Relaxed structures from a DFT study of Cl on C's site next to interstitial H in SiC (P63mc)

They can include metastable forms and reference structures, such as a clean host or a free molecule. Learned potentials proposed many of the starting structures, and made any amorphous part.

A periodic cell (C199ClHSi200, charge +1, net moment 1 μB), relaxed in DD-r2SCAN (15.1% exact exchange):
401
Lattice="15.3472 0 0 -7.6736 13.2911 0 0 0 20.0951" pbc="T T T"
Si 15.344 -0.001 0.001
Si -1.535 2.659 0
Si 1.533 2.659 0.001
Si 10.744 2.661 0
Si -3.071 5.316 0
Si -0.001 5.315 0
Si 3.069 5.32 0.002
Si 9.209 5.321 0.002
Si -1.537 7.97 -0.001
Si 4.606 7.974 0
Si 7.674 7.973 -0.001
Si 10.739 7.97 0.001
Si 6.139 10.632 -0.001
C 3.031 0.042 1.845
C -3.049 10.575 1.845
Cl -1.53 13.288 1.843
C 12.286 0.005 1.881
C 15.336 0.002 1.883
C -1.535 2.66 1.884
C 1.528 2.664 1.886
C 4.556 2.685 1.852
C 7.727 2.678 1.854
C 10.747 2.658 1.886
C -3.069 5.315 1.884
C -0.002 5.315 1.884
C 3.063 5.328 1.885
C 6.137 5.345 1.868
C 9.211 5.325 1.885
C -1.531 7.969 1.884
C 1.535 7.963 1.88
C 4.6 7.979 1.884
C 7.672 7.972 1.884
C 10.738 7.966 1.883
C 0.018 10.606 1.877
C 3.073 10.631 1.884
C 6.13 10.634 1.884
C 9.168 10.61 1.854
C 1.563 13.289 1.878
Si -0.004 1.771 2.514
Si 3.058 1.783 2.515
Si 9.221 1.782 2.523
Si 12.283 1.778 2.515
Si -1.536 4.43 2.514
Si 1.533 4.435 2.514
Si 10.741 4.436 2.514
Si 4.612 4.458 2.52
Si 7.665 4.457 2.522
Si -3.076 7.086 2.514
Si -0.001 7.08 2.514
Si 3.071 7.087 2.514
Si 6.138 7.099 2.508
Si 9.209 7.09 2.514
Si -4.63 9.738 2.52
Si -1.535 9.728 2.521
Si 1.563 9.71 2.516
Si 4.608 9.744 2.514
Si 7.66 9.739 2.506
Si -6.158 12.387 2.519
Si 3.114 12.399 2.517
Si 6.142 12.406 2.514
Si 0.259 12.254 2.609
Si 6.14 2.367 2.706
Si -3.544 12.129 2.695
H -4.719 11.449 3.242
C -0.004 1.776 4.406
C 3.071 1.776 4.409
C 6.143 1.798 4.447
C 9.208 1.775 4.41
C 12.278 1.773 4.405
C -1.536 4.431 4.404
C 1.532 4.433 4.406
C 4.595 4.44 4.413
C 7.682 4.439 4.415
C 10.744 4.432 4.406
C -3.069 7.085 4.406
C 0 7.088 4.404
C 3.068 7.092 4.405
C 6.137 7.09 4.401
C 9.206 7.087 4.407
C -4.607 9.716 4.425
C -1.533 9.745 4.409
C 1.537 9.744 4.404
C 4.603 9.747 4.404
C 7.667 9.745 4.4
C -6.167 12.418 4.424
C 0.02 12.397 4.415
C 3.073 12.406 4.405
C 6.133 12.406 4.405
C -3.062 12.408 4.452
Si 6.141 0.009 5.023
Si 9.232 0.013 5.047
Si 12.283 0.003 5.03
Si 15.332 0.008 5.039
Si -1.535 2.662 5.027
Si 1.529 2.663 5.028
Si 10.75 2.665 5.03
Si -3.068 5.315 5.027
Si -0.002 5.315 5.027
Si 3.061 5.323 5.033
Si 6.138 5.321 5.029
Si 9.214 5.323 5.034
Si -1.536 7.965 5.029
Si 1.535 7.968 5.03
Si 4.604 7.974 5.026
Si 7.672 7.974 5.025
Si 10.74 7.958 5.04
Si 0.001 10.608 5.047
Si 3.075 10.63 5.03
Si 6.138 10.633 5.026
Si 9.198 10.628 5.035
Si 3.047 0.013 5.061
Si 4.584 2.678 5.061
Si 7.693 2.68 5.064
Si -3.072 10.609 5.063
C 3.064 0.004 6.929
C 6.144 0.003 6.904
C 9.21 0.001 6.917
C 12.276 0.001 6.912
C 15.34 0.004 6.92
C -1.536 2.659 6.911
C 1.532 2.66 6.913
C 4.599 2.663 6.929
C 7.68 2.663 6.931
C 10.744 2.66 6.913
C -3.07 5.316 6.912
C -0.001 5.317 6.911
C 3.065 5.319 6.915
C 6.138 5.319 6.912
C 9.211 5.318 6.917
C -1.536 7.974 6.912
C 1.533 7.975 6.911
C 4.603 7.975 6.909
C 7.673 7.975 6.909
C 10.743 7.968 6.921
C -3.07 10.627 6.93
C 0 10.632 6.917
C 3.069 10.633 6.91
C 6.138 10.634 6.909
C 9.205 10.632 6.916
Si 1.526 0.891 7.549
Si 4.603 0.888 7.546
Si 7.676 0.889 7.547
Si 10.747 0.89 7.545
Si 13.81 0.889 7.545
Si -0.003 3.546 7.54
Si 3.061 3.549 7.549
Si 12.279 3.546 7.541
Si 6.138 3.551 7.548
Si -1.536 6.2 7.541
Si 1.532 6.203 7.542
Si 4.602 6.204 7.54
Si 7.674 6.204 7.541
Si 10.744 6.2 7.548
Si -3.071 8.852 7.55
Si -0.001 8.856 7.544
Si 3.07 8.86 7.539
Si 6.139 8.861 7.538
Si 9.207 8.858 7.543
Si -4.61 11.517 7.548
Si -1.535 11.52 7.545
Si 1.538 11.518 7.544
Si 4.605 11.52 7.54
Si 7.67 11.52 7.542
Si 9.215 3.55 7.551
C 1.532 0.888 9.434
C 4.606 0.886 9.431
C 7.674 0.886 9.432
C 10.743 0.887 9.431
C 13.81 0.888 9.432
C -0.002 3.545 9.429
C 3.066 3.546 9.434
C 6.139 3.546 9.433
C 9.21 3.546 9.435
C 12.278 3.545 9.43
C -1.535 6.202 9.429
C 1.533 6.203 9.43
C 4.603 6.203 9.429
C 7.674 6.203 9.43
C 10.744 6.201 9.434
C -3.07 8.859 9.435
C -0.001 8.861 9.43
C 3.069 8.861 9.427
C 6.138 8.861 9.427
C 9.208 8.86 9.431
C -4.606 11.519 9.433
C -1.534 11.52 9.43
C 1.535 11.519 9.429
C 4.604 11.52 9.428
C 7.672 11.52 9.43
Si 6.138 5.319 10.05
Si 1.535 7.974 10.049
Si 4.604 7.975 10.048
Si 7.672 7.975 10.049
Si -3.071 10.632 10.05
Si 0 10.632 10.049
Si 3.071 10.632 10.048
Si 6.138 10.633 10.049
Si 9.206 10.632 10.05
Si 3.067 0 10.05
Si 6.139 0 10.052
Si 9.209 0 10.05
Si 12.278 0 10.05
Si 15.344 0.001 10.051
Si -1.536 2.659 10.051
Si 1.532 2.66 10.053
Si 4.603 2.66 10.05
Si 7.674 2.66 10.051
Si 10.745 2.66 10.052
Si -3.069 5.316 10.052
Si -0.001 5.317 10.05
Si 3.068 5.319 10.05
Si 9.209 5.318 10.052
Si -1.535 7.973 10.051
Si 10.742 7.973 10.052
C -0.002 0 11.933
C 3.069 0 11.933
C 6.139 0 11.933
C 9.209 0 11.932
C 12.278 0 11.932
C -1.535 2.659 11.934
C 1.533 2.659 11.934
C 4.603 2.659 11.933
C 7.674 2.659 11.933
C 10.744 2.659 11.934
C -3.069 5.316 11.934
C -0.001 5.316 11.933
C 3.068 5.318 11.933
C 6.138 5.318 11.932
C 9.208 5.317 11.934
C -4.605 7.974 11.933
C -1.534 7.973 11.933
C 1.535 7.974 11.931
C 4.604 7.975 11.931
C 7.673 7.975 11.932
C -3.07 10.633 11.932
C 0 10.632 11.932
C 3.07 10.632 11.93
C 6.138 10.633 11.932
C 9.207 10.632 11.932
Si -0.001 1.773 12.56
Si 3.067 1.773 12.557
Si 6.138 1.773 12.556
Si 9.21 1.773 12.557
Si 12.278 1.772 12.56
Si -1.535 4.43 12.561
Si 1.534 4.431 12.56
Si 4.603 4.433 12.557
Si 7.673 4.433 12.557
Si 10.743 4.431 12.56
Si -3.07 7.088 12.56
Si 0 7.088 12.56
Si 3.07 7.089 12.559
Si 6.138 7.09 12.559
Si 9.207 7.089 12.56
Si -4.607 9.746 12.557
Si -1.535 9.745 12.556
Si 1.537 9.745 12.556
Si 4.605 9.746 12.558
Si 7.672 9.746 12.559
Si -6.142 12.404 12.557
Si -3.071 12.405 12.556
Si 0.001 12.405 12.556
Si 3.071 12.404 12.557
Si 6.138 12.404 12.559
C -0.001 1.772 14.449
C 3.068 1.773 14.447
C 6.139 1.773 14.448
C 9.209 1.773 14.447
C 12.278 1.772 14.45
C 1.534 4.431 14.449
C 4.604 4.434 14.446
C 7.673 4.434 14.446
C 10.743 4.431 14.45
C -3.07 7.088 14.449
C 0.001 7.088 14.449
C 3.07 7.089 14.449
C 6.138 7.089 14.449
C 9.207 7.089 14.448
C -4.607 9.745 14.445
C -1.535 9.745 14.446
C 1.538 9.745 14.445
C 4.605 9.746 14.448
C 7.672 9.746 14.448
C -6.142 12.403 14.446
C -3.07 12.404 14.448
C 0.001 12.404 14.448
C 3.072 12.403 14.446
C 6.138 12.404 14.449
C -1.535 4.43 14.451
Si 3.063 -0.001 15.057
Si 6.139 -0.001 15.054
Si 12.28 0 15.067
Si 15.345 0 15.066
Si -1.535 2.659 15.07
Si 1.532 2.66 15.066
Si 4.602 2.664 15.057
Si 7.676 2.664 15.057
Si 10.745 2.659 15.067
Si -3.069 5.316 15.07
Si 0 5.316 15.07
Si 3.068 5.318 15.066
Si 6.138 5.319 15.066
Si 9.209 5.318 15.066
Si -1.534 7.972 15.066
Si 1.536 7.973 15.067
Si 4.604 7.975 15.069
Si 7.672 7.975 15.068
Si 10.742 7.972 15.066
Si -3.074 10.627 15.056
Si 0.005 10.627 15.054
Si 3.072 10.631 15.065
Si 6.138 10.632 15.068
Si 9.206 10.631 15.066
Si 1.541 13.29 15.055
C 15.345 0 16.949
C 4.602 2.668 16.942
C 7.677 2.667 16.942
C 9.209 5.318 16.95
C 10.741 7.972 16.949
C -3.076 10.624 16.94
C 0.009 10.624 16.94
C -4.613 13.288 16.942
C 1.545 13.288 16.941
C 12.279 -0.001 16.953
C -1.535 2.658 16.954
C 1.533 2.659 16.95
C 10.745 2.658 16.952
C -3.069 5.316 16.954
C 0 5.316 16.954
C 3.069 5.318 16.95
C 6.139 5.318 16.951
C -1.534 7.972 16.951
C 1.536 7.973 16.953
C 4.604 7.975 16.953
C 7.672 7.974 16.951
C 3.072 10.631 16.951
C 6.138 10.632 16.952
C 9.206 10.631 16.951
C -1.533 13.29 16.958
Si 4.578 0.901 17.531
Si 7.703 0.902 17.53
Si -1.534 11.484 17.528
Si 1.525 0.889 17.575
Si 10.751 0.889 17.576
Si 13.813 0.887 17.58
Si -0.002 3.545 17.582
Si 12.28 3.545 17.583
Si 3.062 3.551 17.576
Si 6.139 3.55 17.574
Si 9.215 3.552 17.576
Si -1.535 6.2 17.582
Si 1.534 6.201 17.581
Si 4.602 6.204 17.58
Si 7.675 6.204 17.58
Si 10.743 6.202 17.581
Si -3.073 8.85 17.574
Si 0.002 8.851 17.576
Si 3.071 8.858 17.58
Si 6.139 8.86 17.582
Si 9.207 8.857 17.578
Si -4.61 11.515 17.573
Si 1.541 11.515 17.569
Si 4.606 11.518 17.58
Si 7.67 11.52 17.578
C 4.59 0.896 19.435
C 7.697 0.895 19.435
C -1.53 11.491 19.431
C 1.531 0.889 19.464
C 10.744 0.887 19.471
C 13.812 0.888 19.47
C 0 3.544 19.473
C 3.067 3.546 19.466
C 6.14 3.547 19.468
C 9.212 3.547 19.466
C 12.277 3.544 19.474
C -1.535 6.201 19.473
C 1.534 6.201 19.471
C 4.601 6.203 19.469
C 7.676 6.203 19.468
C 10.743 6.201 19.47
C -3.07 8.854 19.463
C 0 8.858 19.471
C 3.069 8.86 19.472
C 6.139 8.861 19.473
C 9.208 8.855 19.465
C -4.607 11.516 19.467
C 1.539 11.516 19.465
C 4.604 11.52 19.472
C 7.669 11.522 19.465
Si -1.531 13.287 19.698
Si 12.284 0 20.091
Si 4.601 2.675 20.08
Si 7.68 2.675 20.08
Si 6.139 5.331 20.09
Si 1.538 7.968 20.091
Si -3.081 10.618 20.076
Si 0.018 10.622 20.075
Si 3.078 10.627 20.091
Si 9.192 10.623 20.084
Si -4.62 13.288 20.077
Si 1.552 13.281 20.077

A periodic cell (C199ClHSi200), relaxed in DD-r2SCAN (15.1% exact exchange):
401
Lattice="15.3472 0 0 -7.6736 13.2911 0 0 0 20.0951" pbc="T T T"
Si 6.138 0.001 0.001
Si 9.208 0.002 -0.001
Si 12.278 0.001 0.001
Si 4.606 2.657 0.005
Si 7.674 2.657 0
Si 10.741 2.657 0
Si 13.809 2.657 0.005
Si -0.002 5.314 0.006
Si 3.07 5.314 0.006
Si 6.144 5.315 0.007
Si 9.208 5.315 0.003
Si 12.271 5.315 0.007
Si -1.538 7.98 0.008
Si 1.534 7.978 0.002
Si 4.607 7.98 0.008
Si 7.675 7.975 0.004
Si 10.741 7.975 0.004
Si -3.072 10.633 0.005
Si -0.002 10.637 0
Si 3.07 10.637 0
Si 6.14 10.633 0.005
Si 9.208 10.629 0.008
C 6.14 -0.001 1.884
C 9.208 0 1.883
C 12.276 -0.001 1.884
C 1.534 2.657 1.878
C 4.605 2.659 1.886
C 7.674 2.658 1.882
C 10.742 2.658 1.882
C 13.81 2.659 1.886
C -0.001 5.318 1.884
C 3.069 5.318 1.884
C 6.14 5.317 1.886
C 9.208 5.316 1.885
C 12.276 5.317 1.886
C -4.605 7.975 1.886
C -1.535 7.977 1.887
C 1.534 7.976 1.882
C 4.604 7.977 1.887
C 7.673 7.975 1.886
C -3.069 10.632 1.887
C -0.001 10.634 1.882
C 3.069 10.634 1.882
C 6.137 10.632 1.887
C 9.208 10.63 1.89
C -4.603 13.289 1.884
C 7.672 13.289 1.884
Si 0 1.77 2.508
Si 3.068 1.77 2.508
Si 6.14 1.771 2.511
Si 9.208 1.772 2.511
Si 12.276 1.771 2.511
Si -1.536 4.43 2.512
Si 1.534 4.427 2.509
Si 4.604 4.43 2.512
Si 7.674 4.429 2.513
Si 10.741 4.429 2.513
Si -3.071 7.089 2.514
Si -0.001 7.09 2.512
Si 3.069 7.09 2.512
Si 6.139 7.089 2.514
Si 9.208 7.089 2.514
Si -4.604 9.747 2.515
Si -1.535 9.749 2.514
Si 4.603 9.749 2.514
Si 7.673 9.747 2.515
Si 1.534 9.75 2.51
Si -6.139 12.405 2.512
Si -3.07 12.406 2.512
Si 0 12.406 2.512
Si 3.069 12.406 2.512
Si 6.138 12.406 2.512
C -0.001 1.772 4.397
C 3.07 1.772 4.397
C 6.142 1.771 4.397
C 9.208 1.772 4.4
C 12.274 1.771 4.397
C -1.536 4.431 4.398
C 1.534 4.431 4.397
C 4.605 4.431 4.398
C 7.674 4.43 4.401
C 10.742 4.43 4.401
C -3.07 7.089 4.401
C 0 7.091 4.398
C 3.069 7.091 4.398
C 6.138 7.089 4.401
C 9.208 7.089 4.402
C -4.604 9.747 4.403
C -1.534 9.749 4.402
C 4.603 9.749 4.402
C 7.672 9.747 4.403
C 1.534 9.751 4.397
C -6.139 12.405 4.401
C -3.068 12.405 4.401
C 0 12.406 4.401
C 3.068 12.406 4.401
C 6.137 12.405 4.401
Si -0.002 0 5.019
Si 3.07 0 5.019
Si 6.139 0 5.021
Si 9.208 0.001 5.022
Si 12.276 0 5.021
Si 1.534 2.657 5.016
Si 4.607 2.656 5.014
Si 7.674 2.657 5.021
Si 10.742 2.657 5.021
Si 13.809 2.656 5.014
Si -3.071 5.316 5.019
Si -0.001 5.317 5.017
Si 3.069 5.317 5.017
Si 6.139 5.316 5.019
Si 9.208 5.316 5.022
Si -4.604 7.975 5.022
Si -1.535 7.977 5.02
Si 1.534 7.98 5.015
Si 4.603 7.977 5.02
Si 7.673 7.975 5.022
Si -6.139 10.634 5.022
Si -3.069 10.634 5.022
Si 0 10.635 5.022
Si 3.068 10.635 5.022
Si 6.138 10.634 5.022
C 3.071 -0.001 6.9
C 6.14 0 6.905
C 9.208 0.001 6.906
C 12.276 0 6.905
C 15.344 -0.001 6.9
C 1.534 2.657 6.897
C 4.611 2.655 6.891
C 7.675 2.658 6.904
C 10.741 2.658 6.904
C 13.805 2.655 6.891
C -0.002 5.319 6.898
C 3.071 5.319 6.898
C 6.141 5.317 6.9
C 9.208 5.317 6.905
C 12.275 5.317 6.9
C -4.604 7.975 6.905
C -1.536 7.979 6.902
C 1.534 7.985 6.892
C 4.604 7.979 6.902
C 7.673 7.975 6.905
C -6.139 10.633 6.905
C -3.069 10.634 6.905
C 0 10.636 6.906
C 3.069 10.636 6.906
C 6.138 10.634 6.905
Si 1.534 0.881 7.525
Si 4.605 0.886 7.53
Si 7.673 0.887 7.534
Si 10.743 0.887 7.534
Si 13.811 0.886 7.53
Si -0.01 3.539 7.515
Si 3.078 3.539 7.515
Si 6.14 3.544 7.528
Si 9.208 3.544 7.533
Si 12.275 3.544 7.528
Si -1.54 6.206 7.525
Si 1.534 6.215 7.514
Si 4.608 6.206 7.525
Si 7.674 6.203 7.532
Si 10.742 6.203 7.532
Si -3.07 8.863 7.532
Si 0 8.864 7.53
Si 3.069 8.864 7.53
Si 6.139 8.863 7.532
Si 9.208 8.861 7.531
Si -4.604 11.52 7.532
Si -1.535 11.521 7.534
Si 1.534 11.521 7.535
Si 4.604 11.521 7.534
Si 7.673 11.52 7.532
C 1.534 0.872 9.408
C 4.607 0.883 9.421
C 7.673 0.887 9.425
C 10.743 0.887 9.425
C 13.809 0.883 9.421
C -0.031 3.528 9.388
C 3.1 3.528 9.387
C 6.146 3.546 9.419
C 9.208 3.545 9.423
C 12.27 3.547 9.419
C -1.547 6.211 9.409
C 1.534 6.242 9.388
C 4.616 6.211 9.409
C 7.676 6.204 9.422
C 10.74 6.204 9.422
C -3.072 8.864 9.423
C -0.003 8.868 9.424
C 3.072 8.868 9.424
C 6.141 8.864 9.423
C 9.208 8.859 9.419
C -4.604 11.517 9.421
C -1.536 11.521 9.425
C 1.534 11.521 9.425
C 4.604 11.521 9.425
C 7.673 11.517 9.421
Si 6.137 0 10.047
Si 9.208 0.002 10.046
Si 12.278 0 10.047
Si 1.534 2.649 10.011
Si 4.614 2.656 10.031
Si 7.675 2.659 10.043
Si 10.741 2.659 10.043
Si 13.802 2.656 10.031
Si -0.006 5.321 10.007
Si 3.074 5.321 10.007
Si 6.141 5.319 10.037
Si 9.208 5.317 10.041
Si 12.274 5.319 10.037
Si -4.606 7.976 10.041
Si -1.539 7.978 10.038
Si 1.534 7.987 10.034
Si 4.608 7.978 10.038
Si 7.674 7.976 10.041
Si -3.072 10.636 10.045
Si -0.002 10.638 10.045
Si 3.071 10.638 10.045
Si 6.14 10.636 10.045
Si 9.208 10.631 10.039
Si -7.673 13.289 10.042
Si -4.605 13.289 10.042
H 1.534 4.436 10.536
C 6.136 0.001 11.933
C 9.208 0.002 11.931
C 12.28 0.001 11.933
C 1.534 2.594 11.923
C -1.537 2.664 11.923
C 4.606 2.664 11.923
C 7.674 2.659 11.93
C 10.742 2.659 11.93
C 6.148 5.32 11.928
C 9.208 5.318 11.928
C 12.268 5.32 11.928
C -0.059 5.354 11.924
C 3.127 5.354 11.924
C -1.542 7.985 11.929
C 1.534 7.976 11.935
C 4.61 7.985 11.929
C 7.675 7.976 11.927
C 10.741 7.976 11.927
C -3.073 10.635 11.929
C -0.001 10.636 11.931
C 3.07 10.636 11.931
C 6.141 10.635 11.929
C 9.208 10.626 11.918
C -4.603 13.285 11.926
C 7.672 13.285 11.926
Si 1.534 4.43 12.009
Si -1.552 4.434 12.548
Si 4.621 4.434 12.548
Si -0.013 7.105 12.549
Si 3.082 7.105 12.549
Si -0.01 1.761 12.56
Si 3.078 1.761 12.56
Si 6.138 1.773 12.559
Si 9.208 1.773 12.558
Si 12.277 1.773 12.559
Si 7.679 4.431 12.553
Si 10.737 4.431 12.553
Si -3.076 7.093 12.554
Si 6.144 7.093 12.554
Si 9.208 7.09 12.556
Si -4.607 9.749 12.557
Si 7.675 9.749 12.557
Si -1.541 9.757 12.555
Si 1.534 9.755 12.558
Si 4.609 9.757 12.555
Si -6.139 12.394 12.555
Si -3.074 12.404 12.571
Si -0.002 12.41 12.56
Si 3.071 12.41 12.56
Si 6.143 12.404 12.571
C -0.059 1.761 14.427
C 3.127 1.761 14.427
C 9.208 1.774 14.449
C 7.682 4.428 14.447
C 10.734 4.428 14.447
C 9.208 7.087 14.449
C -4.602 9.74 14.449
C 7.671 9.74 14.449
C -1.539 9.761 14.448
C 4.607 9.761 14.448
C -6.139 12.36 14.429
C 6.142 1.776 14.45
C 12.274 1.776 14.45
C -1.561 4.435 14.453
Cl 1.534 4.433 14.455
C 4.629 4.435 14.453
C -3.075 7.092 14.45
C -0.013 7.126 14.453
C 3.082 7.126 14.453
C 6.143 7.092 14.45
C 1.534 9.754 14.45
C -3.076 12.399 14.457
C -0.001 12.41 14.45
C 3.07 12.41 14.45
C 6.144 12.399 14.457
Si 9.208 0.002 15.071
Si 4.609 2.647 15.082
Si 13.806 2.647 15.082
Si 7.675 2.653 15.073
Si 10.74 2.653 15.073
Si 6.178 5.326 15.079
Si 9.208 5.319 15.072
Si 12.238 5.326 15.079
Si -1.566 8.015 15.078
Si 1.534 8 15.087
Si 4.634 8.015 15.078
Si 7.679 7.98 15.074
Si 10.737 7.98 15.074
Si -3.076 10.642 15.073
Si -0.004 10.644 15.072
Si 3.072 10.644 15.072
Si 6.145 10.642 15.073
Si 9.208 10.621 15.069
Si -7.631 13.283 15.11
Si -4.648 13.283 15.11
Si -1.547 13.288 15.072
Si 4.615 13.288 15.072
Si -0.265 5.478 15.182
Si 3.333 5.478 15.182
Si 1.534 1.969 15.332
C 6.145 0.002 16.956
C 9.208 0.002 16.955
C 12.271 0.002 16.956
C -1.535 2.657 16.961
C 1.534 2.694 17.025
C 4.603 2.657 16.961
C 7.674 2.66 16.956
C 10.742 2.66 16.956
C -0.018 5.334 16.979
C 3.087 5.334 16.98
C 6.147 5.319 16.961
C 9.208 5.316 16.956
C 12.269 5.319 16.961
C -1.542 7.981 16.961
C 1.534 7.982 16.961
C 4.61 7.981 16.961
C 7.675 7.973 16.958
C 10.741 7.973 16.958
C -3.067 10.624 16.958
C -0.001 10.636 16.955
C 3.07 10.636 16.955
C 6.136 10.624 16.958
C 9.208 10.63 16.959
C -4.565 13.257 16.991
C 7.634 13.257 16.991
Si 1.534 0.85 17.527
Si 4.609 0.872 17.596
Si 7.674 0.885 17.582
Si 10.742 0.885 17.582
Si 13.807 0.872 17.596
Si -0.004 3.54 17.599
Si 3.072 3.54 17.599
Si 6.141 3.542 17.589
Si 9.208 3.544 17.586
Si 12.274 3.542 17.589
Si -1.567 6.222 17.614
Si 1.534 6.219 17.595
Si 4.635 6.222 17.614
Si 7.681 6.205 17.591
Si 10.735 6.205 17.591
Si -3.077 8.866 17.59
Si -0.006 8.871 17.59
Si 3.074 8.871 17.59
Si 6.145 8.866 17.59
Si 9.208 8.863 17.587
Si -4.596 11.508 17.599
Si -1.54 11.522 17.584
Si 1.534 11.523 17.584
Si 4.609 11.522 17.584
Si 7.664 11.508 17.599
C 1.534 0.872 19.466
C 4.606 0.888 19.483
C 7.674 0.886 19.473
C 10.742 0.886 19.473
C 13.81 0.888 19.483
C -0.006 3.547 19.48
C 3.074 3.547 19.48
C 6.14 3.546 19.476
C 9.208 3.545 19.474
C 12.276 3.546 19.476
C -1.54 6.206 19.487
C 1.534 6.202 19.473
C 4.608 6.206 19.487
C 7.675 6.203 19.478
C 10.741 6.203 19.478
C -3.071 8.86 19.478
C -0.002 8.862 19.476
C 3.07 8.862 19.476
C 6.139 8.86 19.478
C 9.208 8.857 19.478
C -4.606 11.509 19.486
C -1.537 11.519 19.474
C 1.534 11.52 19.473
C 4.605 11.519 19.475
C 7.674 11.509 19.486
Si 1.534 2.642 20.084
Si -7.667 13.289 20.092
Si -4.612 13.289 20.092
